Relaxed surfaces of ZrTa2Al2C2 (R-3m)

Miller indices refer to the conventional cell with roughly a = 3.1 Å, c = 35.4 Å. A slab's termination, or an adsorbate's site, needn't be the most stable one. Unless it was free, the lattice is the bulk crystal's, which may come from another functional.

A (0001) slab with CO added as an adsorbate (Al6C7OTa6Zr3), relaxed in RPBE with the first 15 atoms held:
23
Lattice="0 5.5046 0 -4.7672 2.7523 0 0 0 24.802" pbc="T T F"
Al 0 0 6.294
Al -1.589 2.752 6.294
Al -3.178 5.505 6.294
Ta -3.178 1.835 8.498
Ta 0 1.835 8.498
Ta -1.589 4.587 8.498
C -1.589 0.917 9.691
C -3.178 3.67 9.691
C 0 3.67 9.691
Zr 0 0 11.151
Zr -1.589 2.752 11.151
Zr -3.178 5.505 11.151
C -3.178 1.835 12.611
C 0 1.835 12.611
C -1.589 4.587 12.611
Ta -1.594 0.922 13.807
Ta -3.172 3.674 13.807
Ta 0 3.675 13.787
Al -1.633 2.684 15.964
Al -4.766 2.918 15.959
Al -3.131 5.437 15.964
C -4.766 6.256 16.741
O -4.765 7.45 17.457
